Relaxed surfaces of V2O5 (Pnma)

Miller indices refer to the conventional cell with roughly a = 10.0 Å, b = 3.6 Å, c = 10.0 Å. A slab's termination, or an adsorbate's site, needn't be the most stable one. Unless it was free, the lattice is the bulk crystal's, which may come from another functional.

A (001) slab (40 O and 16 V atoms), relaxed in r2SCAN+D4:
56
Lattice="3.5558 0 0 0 9.9277 0 0 0 34.3459" pbc="T T F"
O 2.667 0.011 7.308
O 2.667 2.504 8.306
O 0.889 6.988 8.473
V 2.667 0.748 8.679
O 0.889 0.69 9.304
O 0.889 4.234 9.376
V 2.667 3.689 9.625
V 0.889 6.205 9.829
O 2.667 5.653 10.046
O 2.667 9.314 10.136
V 0.889 9.252 10.743
O 2.667 2.805 10.923
O 0.889 7.511 11.046
O 0.889 0.021 12.155
O 0.889 4.994 12.25
O 0.889 2.535 13.296
O 2.667 7.834 13.505
V 0.889 4.262 13.644
O 2.667 0.7 14.325
O 2.667 4.327 14.257
V 0.889 1.243 14.535
V 2.667 8.672 14.831
O 0.889 9.214 15.04
O 0.889 5.594 15.12
V 2.667 5.661 15.733
O 0.889 2.074 15.865
O 2.667 7.388 16.079
O 2.667 4.931 17.128
O 2.667 9.895 17.218
O 2.667 2.424 18.267
O 0.889 7.038 18.481
V 2.667 0.697 18.612
O 0.889 0.63 19.226
O 0.889 4.25 19.306
V 2.667 3.708 19.515
V 0.889 6.206 19.811
O 2.667 5.664 20.021
O 2.667 9.291 20.089
V 0.889 9.225 20.702
O 2.667 2.87 20.841
O 0.889 7.499 21.05
O 0.889 0.03 22.096
O 0.889 4.985 22.191
O 0.889 2.547 23.3
O 2.667 7.769 23.423
V 0.889 4.288 23.603
O 2.667 4.35 24.21
O 2.667 0.689 24.3
V 0.889 1.241 24.517
V 2.667 8.653 24.721
O 0.889 5.654 25.042
O 0.889 9.198 24.97
V 2.667 5.712 25.667
O 0.889 2.024 25.873
O 2.667 7.468 26.04
O 2.667 4.975 27.038
